Relaxed structures from a DFT study of B2H6 adsorbed on bare Cu(111)

They can include metastable forms and reference structures, such as a clean host or a free molecule. Learned potentials proposed many of the starting structures, and made any amorphous part.

A slab (B2Cu64H6), relaxed in r2SCAN+rVV10 with the first 32 atoms held:
72
Lattice="10.07 0 0 -5.035 8.7209 0 0 0 27" pbc="T T F"
Cu 0 1.454 5
Cu 2.518 1.454 5
Cu 5.035 1.454 5
Cu 7.553 1.454 5
Cu -1.259 3.634 5
Cu 1.259 3.634 5
Cu 3.776 3.634 5
Cu 6.294 3.634 5
Cu -2.518 5.814 5
Cu 0 5.814 5
Cu 2.518 5.814 5
Cu 5.035 5.814 5
Cu -3.776 7.994 5
Cu -1.259 7.994 5
Cu 1.259 7.994 5
Cu 3.776 7.994 5
Cu 1.259 0.727 7.056
Cu 3.776 0.727 7.056
Cu 6.294 0.727 7.056
Cu 8.811 0.727 7.056
Cu 0 2.907 7.056
Cu 2.518 2.907 7.056
Cu 5.035 2.907 7.056
Cu 7.553 2.907 7.056
Cu -1.259 5.087 7.056
Cu 1.259 5.087 7.056
Cu 3.776 5.087 7.056
Cu 6.294 5.087 7.056
Cu -2.518 7.267 7.056
Cu 0 7.267 7.056
Cu 2.518 7.267 7.056
Cu 5.035 7.267 7.056
Cu 2.478 0.021 9.091
Cu 4.997 0.021 9.095
Cu 7.517 0.021 9.093
Cu 10.033 0.022 9.094
Cu 1.221 2.2 9.093
Cu 3.739 2.201 9.097
Cu 6.256 2.201 9.098
Cu 8.774 2.197 9.089
Cu -0.036 4.393 9.114
Cu 2.48 4.381 9.096
Cu 4.997 4.382 9.095
Cu 7.513 4.383 9.092
Cu -1.288 6.557 9.116
Cu 1.213 6.558 9.113
Cu 3.74 6.564 9.091
Cu 6.255 6.564 9.091
Cu -0.048 1.478 11.126
Cu 2.47 1.48 11.128
Cu 4.987 1.483 11.129
Cu 7.506 1.481 11.13
Cu -1.315 3.647 11.102
Cu 1.22 3.648 11.121
Cu 3.733 3.658 11.127
Cu 6.243 3.659 11.128
Cu -2.583 5.839 11.114
Cu 2.489 5.84 11.112
Cu 4.987 5.841 11.128
Cu -3.825 8.023 11.124
Cu -1.312 8.036 11.117
Cu 1.217 8.035 11.114
Cu 3.731 8.022 11.125
Cu -0.046 5.841 11.205
H 0.023 6.087 13.065
H -1.151 4.425 13.573
B -0.072 5.127 13.815
H 0.856 4.412 14.009
H -2.443 5.762 14.427
B -1.581 4.988 14.695
H -0.472 5.641 14.969
H -1.717 4.12 15.493

A slab (B2Cu64H6), relaxed in r2SCAN+rVV10 with the first 32 atoms held:
72
Lattice="10.07 0 0 -5.035 8.7209 0 0 0 27" pbc="T T F"
Cu 0 1.454 5
Cu 2.518 1.454 5
Cu 5.035 1.454 5
Cu 7.553 1.454 5
Cu -1.259 3.634 5
Cu 1.259 3.634 5
Cu 3.776 3.634 5
Cu 6.294 3.634 5
Cu -2.518 5.814 5
Cu 0 5.814 5
Cu 2.518 5.814 5
Cu 5.035 5.814 5
Cu -3.776 7.994 5
Cu -1.259 7.994 5
Cu 1.259 7.994 5
Cu 3.776 7.994 5
Cu 1.259 0.727 7.056
Cu 3.776 0.727 7.056
Cu 6.294 0.727 7.056
Cu 8.811 0.727 7.056
Cu 0 2.907 7.056
Cu 2.518 2.907 7.056
Cu 5.035 2.907 7.056
Cu 7.553 2.907 7.056
Cu -1.259 5.087 7.056
Cu 1.259 5.087 7.056
Cu 3.776 5.087 7.056
Cu 6.294 5.087 7.056
Cu -2.518 7.267 7.056
Cu 0 7.267 7.056
Cu 2.518 7.267 7.056
Cu 5.035 7.267 7.056
Cu 2.478 0.02 9.09
Cu 4.997 0.022 9.095
Cu 7.516 0.021 9.095
Cu 10.033 0.019 9.092
Cu 1.22 2.207 9.106
Cu 3.739 2.201 9.095
Cu 6.256 2.202 9.097
Cu 8.774 2.199 9.09
Cu -0.03 4.385 9.117
Cu 2.475 4.378 9.107
Cu 4.998 4.383 9.093
Cu 7.512 4.384 9.088
Cu -1.294 6.56 9.103
Cu 1.216 6.561 9.104
Cu 3.741 6.564 9.091
Cu 6.254 6.564 9.092
Cu -0.056 1.472 11.117
Cu 2.476 1.47 11.118
Cu 4.989 1.482 11.128
Cu 7.503 1.481 11.131
Cu -1.325 3.652 11.097
Cu 3.742 3.66 11.118
Cu 6.244 3.662 11.13
Cu -2.576 5.84 11.118
Cu 2.48 5.849 11.11
Cu 4.987 5.842 11.127
Cu -3.825 8.02 11.124
Cu -1.312 8.031 11.121
Cu 1.214 8.032 11.121
Cu 3.729 8.021 11.128
Cu 1.221 3.65 11.174
Cu -0.054 5.859 11.158
H 1.446 3.629 13.223
H 0.035 6.044 13.358
H -0.575 4.067 13.53
B 0.57 3.685 14.055
B -0.297 5.199 14.148
H 0.352 2.758 14.764
H 0.774 4.766 14.786
H -1.162 5.396 14.936

A slab (B2Cu64H6), relaxed in r2SCAN+rVV10 with the first 32 atoms held:
72
Lattice="10.07 0 0 -5.035 8.7209 0 0 0 27" pbc="T T F"
Cu 0 1.454 5
Cu 2.518 1.454 5
Cu 5.035 1.454 5
Cu 7.553 1.454 5
Cu -1.259 3.634 5
Cu 1.259 3.634 5
Cu 3.776 3.634 5
Cu 6.294 3.634 5
Cu -2.518 5.814 5
Cu 0 5.814 5
Cu 2.518 5.814 5
Cu 5.035 5.814 5
Cu -3.776 7.994 5
Cu -1.259 7.994 5
Cu 1.259 7.994 5
Cu 3.776 7.994 5
Cu 1.259 0.727 7.056
Cu 3.776 0.727 7.056
Cu 6.294 0.727 7.056
Cu 8.811 0.727 7.056
Cu 0 2.907 7.056
Cu 2.518 2.907 7.056
Cu 5.035 2.907 7.056
Cu 7.553 2.907 7.056
Cu -1.259 5.087 7.056
Cu 1.259 5.087 7.056
Cu 3.776 5.087 7.056
Cu 6.294 5.087 7.056
Cu -2.518 7.267 7.056
Cu 0 7.267 7.056
Cu 2.518 7.267 7.056
Cu 5.035 7.267 7.056
Cu 2.479 0.023 9.091
Cu 5.006 0.017 9.115
Cu 7.506 0.015 9.114
Cu 10.033 0.022 9.093
Cu 1.221 2.201 9.094
Cu 3.736 2.202 9.091
Cu 6.255 2.203 9.091
Cu 8.778 2.204 9.089
Cu -0.037 4.38 9.093
Cu 2.479 4.38 9.091
Cu 4.997 4.382 9.096
Cu 7.515 4.382 9.098
Cu -1.297 6.562 9.095
Cu 1.22 6.571 9.113
Cu 3.74 6.562 9.095
Cu 6.257 6.563 9.097
Cu -0.046 1.482 11.126
Cu 2.467 1.481 11.124
Cu 4.979 1.498 11.114
Cu 7.511 1.495 11.103
Cu -1.307 3.66 11.13
Cu 1.211 3.659 11.125
Cu 3.728 3.661 11.127
Cu 6.246 3.665 11.128
Cu -2.568 5.84 11.129
Cu -0.057 5.829 11.114
Cu 2.48 5.825 11.112
Cu 4.991 5.839 11.127
Cu -3.824 8.022 11.128
Cu -1.322 8.019 11.116
Cu 3.743 8.021 11.121
Cu 1.212 8.02 11.205
H 1.017 7.831 13.057
H 6.898 0.955 13.585
B 1.793 8.389 13.817
H 2.875 7.944 14.016
H 5.086 1.397 14.427
B 6.185 1.036 14.701
H 1.139 8.469 14.967
H 6.861 1.582 15.511

A slab (B2Cu64H6), relaxed in rev-vdW-DF2 with the first 32 atoms held:
72
Lattice="10.204 0 0 -5.102 8.8369 0 0 0 27.3591" pbc="T T F"
Cu 0 1.473 5.066
Cu 2.551 1.473 5.066
Cu 5.102 1.473 5.066
Cu 7.653 1.473 5.066
Cu -1.276 3.682 5.066
Cu 1.276 3.682 5.066
Cu 3.826 3.682 5.066
Cu 6.378 3.682 5.066
Cu -2.551 5.891 5.066
Cu 0 5.891 5.066
Cu 2.551 5.891 5.066
Cu 5.102 5.891 5.066
Cu -3.826 8.1 5.066
Cu -1.276 8.1 5.066
Cu 1.276 8.1 5.066
Cu 3.826 8.1 5.066
Cu 1.276 0.737 7.15
Cu 3.826 0.737 7.15
Cu 6.378 0.737 7.15
Cu 8.928 0.737 7.15
Cu 0 2.946 7.15
Cu 2.551 2.946 7.15
Cu 5.102 2.946 7.15
Cu 7.653 2.946 7.15
Cu -1.276 5.155 7.15
Cu 1.276 5.155 7.15
Cu 3.826 5.155 7.15
Cu 6.378 5.155 7.15
Cu -2.551 7.364 7.15
Cu 0 7.364 7.15
Cu 2.552 7.364 7.15
Cu 5.102 7.364 7.15
Cu 2.516 0.021 9.211
Cu 5.074 0.015 9.229
Cu 7.612 0.014 9.227
Cu 10.171 0.021 9.212
Cu 1.241 2.229 9.214
Cu 3.79 2.229 9.211
Cu 6.343 2.23 9.21
Cu 8.898 2.231 9.209
Cu -0.034 4.437 9.212
Cu 2.516 4.436 9.211
Cu 5.067 4.438 9.215
Cu 7.619 4.438 9.217
Cu -1.31 6.647 9.214
Cu 3.794 6.647 9.214
Cu 6.343 6.648 9.216
Cu 1.24 6.654 9.228
Cu -0.041 1.497 11.276
Cu 2.507 1.497 11.274
Cu 5.054 1.51 11.261
Cu 7.617 1.507 11.253
Cu -1.317 3.705 11.278
Cu 1.234 3.705 11.275
Cu 3.784 3.706 11.276
Cu 6.336 3.708 11.277
Cu -2.595 5.915 11.278
Cu -0.049 5.906 11.265
Cu 2.517 5.904 11.264
Cu 5.063 5.914 11.276
Cu -3.868 8.125 11.277
Cu -1.329 8.123 11.266
Cu 1.234 8.123 11.334
Cu 3.796 8.124 11.267
H 1.068 7.955 13.368
H 6.963 0.962 13.91
B 1.756 8.52 14.199
H 2.827 8.082 14.496
H 5.096 1.471 14.606
B 6.174 1.103 14.971
H 1.014 8.657 15.289
H 6.796 1.676 15.814

A slab (B2Cu64H6), relaxed in vdW-DF2 with the first 32 atoms held:
72
Lattice="10.6168 0 0 -5.3084 9.1944 0 0 0 28.4661" pbc="T T F"
Cu 0 1.533 5.271
Cu 2.655 1.533 5.271
Cu 5.308 1.533 5.271
Cu 7.963 1.533 5.271
Cu -1.327 3.831 5.271
Cu 1.327 3.831 5.271
Cu 3.981 3.831 5.271
Cu 6.636 3.831 5.271
Cu -2.655 6.13 5.271
Cu 0 6.13 5.271
Cu 2.655 6.13 5.271
Cu 5.308 6.13 5.271
Cu -3.981 8.428 5.271
Cu -1.327 8.428 5.271
Cu 1.327 8.428 5.271
Cu 3.981 8.428 5.271
Cu 1.327 0.766 7.439
Cu 3.981 0.766 7.439
Cu 6.636 0.766 7.439
Cu 9.289 0.766 7.439
Cu 0 3.065 7.439
Cu 2.655 3.065 7.439
Cu 5.308 3.065 7.439
Cu 7.963 3.065 7.439
Cu -1.327 5.363 7.439
Cu 1.327 5.363 7.439
Cu 3.981 5.363 7.439
Cu 6.636 5.363 7.439
Cu -2.655 7.662 7.439
Cu 0 7.662 7.439
Cu 2.655 7.662 7.439
Cu 5.308 7.662 7.439
Cu 2.631 0.013 9.589
Cu 5.285 0.013 9.588
Cu 7.94 0.011 9.584
Cu 10.595 0.013 9.588
Cu 1.305 2.312 9.589
Cu 3.957 2.312 9.588
Cu 6.611 2.313 9.585
Cu 9.27 2.313 9.584
Cu -0.022 4.611 9.589
Cu 2.631 4.61 9.589
Cu 5.285 4.611 9.588
Cu 7.94 4.611 9.588
Cu -1.35 6.909 9.589
Cu 1.304 6.907 9.587
Cu 3.959 6.908 9.589
Cu 6.613 6.909 9.59
Cu -0.023 1.545 11.744
Cu 2.631 1.545 11.743
Cu 5.284 1.547 11.736
Cu 7.942 1.547 11.723
Cu -1.35 3.843 11.743
Cu 1.304 3.844 11.743
Cu 3.958 3.845 11.743
Cu 6.613 3.845 11.74
Cu -2.677 6.143 11.744
Cu -0.023 6.142 11.743
Cu 2.632 6.142 11.743
Cu 5.286 6.143 11.744
Cu -4.004 8.441 11.744
Cu -1.35 8.441 11.743
Cu 1.305 8.439 11.736
Cu 3.96 8.441 11.741
H 7.367 1.248 14.566
H 5.491 1.801 15.139
H 1.714 8.528 15.176
B 7.56 0.338 15.497
B 6.625 1.845 15.475
H 8.698 0.36 15.821
H 7.145 2.861 15.783
H 6.839 0.948 16.416

A slab (B2Cu64H6), relaxed in RPBE with the first 32 atoms held:
72
Lattice="10.3882 0 0 -5.1941 8.9965 0 0 0 27.8532" pbc="T T F"
Cu 0 1.5 5.158
Cu 2.598 1.5 5.158
Cu 5.194 1.5 5.158
Cu 7.792 1.5 5.158
Cu -1.299 3.749 5.158
Cu 1.299 3.749 5.158
Cu 3.895 3.749 5.158
Cu 6.493 3.749 5.158
Cu -2.598 5.998 5.158
Cu 0 5.998 5.158
Cu 2.598 5.998 5.158
Cu 5.194 5.998 5.158
Cu -3.895 8.247 5.158
Cu -1.299 8.247 5.158
Cu 1.299 8.247 5.158
Cu 3.895 8.247 5.158
Cu 1.299 0.75 7.279
Cu 3.895 0.75 7.279
Cu 6.493 0.75 7.279
Cu 9.089 0.75 7.279
Cu 0 2.999 7.279
Cu 2.598 2.999 7.279
Cu 5.194 2.999 7.279
Cu 7.792 2.999 7.279
Cu -1.299 5.248 7.279
Cu 1.299 5.248 7.279
Cu 3.895 5.248 7.279
Cu 6.493 5.248 7.279
Cu -2.598 7.497 7.279
Cu 0 7.497 7.279
Cu 2.598 7.497 7.279
Cu 5.194 7.497 7.279
Cu 2.562 0.02 9.38
Cu 5.16 0.02 9.38
Cu 7.757 0.02 9.38
Cu 10.354 0.02 9.38
Cu 1.264 2.269 9.38
Cu 3.861 2.269 9.38
Cu 6.458 2.269 9.38
Cu 9.055 2.269 9.38
Cu -0.035 4.518 9.38
Cu 2.563 4.518 9.38
Cu 5.16 4.518 9.38
Cu 7.757 4.518 9.38
Cu -1.333 6.767 9.38
Cu 1.264 6.767 9.38
Cu 3.861 6.767 9.38
Cu 6.458 6.767 9.38
Cu -0.042 1.524 11.472
Cu 2.555 1.523 11.472
Cu 5.153 1.524 11.472
Cu 7.75 1.524 11.471
Cu -1.34 3.772 11.472
Cu 1.257 3.772 11.472
Cu 3.854 3.772 11.472
Cu 6.451 3.772 11.472
Cu -2.639 6.021 11.472
Cu -0.042 6.022 11.472
Cu 2.555 6.022 11.472
Cu 5.152 6.022 11.472
Cu -3.937 8.271 11.472
Cu -1.34 8.271 11.472
Cu 1.257 8.271 11.472
Cu 3.854 8.271 11.472
H 1.537 8.437 15.832
H 7.319 1.384 16.148
B 7.353 0.133 16.585
H 5.472 1.86 16.913
H 3.28 8.862 16.91
B 6.593 1.592 17.238
H 6.628 0.342 17.676
H 7.214 2.285 17.992

A slab (Cu64), relaxed in RPBE with the first 32 atoms held:
64
Lattice="10.3882 0 0 -5.1941 8.9965 0 0 0 27.8532" pbc="T T F"
Cu 0 1.5 5.158
Cu 2.598 1.5 5.158
Cu 5.194 1.5 5.158
Cu 7.792 1.5 5.158
Cu -1.299 3.749 5.158
Cu 1.299 3.749 5.158
Cu 3.895 3.749 5.158
Cu 6.493 3.749 5.158
Cu -2.598 5.998 5.158
Cu 0 5.998 5.158
Cu 2.598 5.998 5.158
Cu 5.194 5.998 5.158
Cu -3.895 8.247 5.158
Cu -1.299 8.247 5.158
Cu 1.299 8.247 5.158
Cu 3.895 8.247 5.158
Cu 1.299 0.75 7.279
Cu 3.895 0.75 7.279
Cu 6.493 0.75 7.279
Cu 9.089 0.75 7.279
Cu 0 2.999 7.279
Cu 2.598 2.999 7.279
Cu 5.194 2.999 7.279
Cu 7.792 2.999 7.279
Cu -1.299 5.248 7.279
Cu 1.299 5.248 7.279
Cu 3.895 5.248 7.279
Cu 6.493 5.248 7.279
Cu -2.598 7.497 7.279
Cu 0 7.497 7.279
Cu 2.598 7.497 7.279
Cu 5.194 7.497 7.279
Cu 2.562 0.02 9.38
Cu 5.16 0.02 9.38
Cu 7.757 0.02 9.38
Cu 10.354 0.02 9.38
Cu 1.264 2.269 9.38
Cu 3.861 2.269 9.38
Cu 6.458 2.269 9.379
Cu 9.055 2.269 9.38
Cu -0.035 4.518 9.38
Cu 2.563 4.518 9.38
Cu 5.16 4.518 9.38
Cu 7.757 4.518 9.38
Cu -1.333 6.767 9.38
Cu 1.264 6.767 9.38
Cu 3.861 6.767 9.38
Cu 6.458 6.767 9.38
Cu -0.042 1.524 11.472
Cu 2.555 1.523 11.472
Cu 5.153 1.524 11.472
Cu 7.75 1.524 11.471
Cu -1.34 3.772 11.472
Cu 1.257 3.772 11.472
Cu 3.854 3.772 11.472
Cu 6.451 3.772 11.472
Cu -2.639 6.021 11.472
Cu -0.042 6.022 11.472
Cu 2.555 6.022 11.472
Cu 5.152 6.022 11.472
Cu -3.937 8.271 11.472
Cu -1.34 8.271 11.472
Cu 1.257 8.271 11.472
Cu 3.854 8.271 11.472
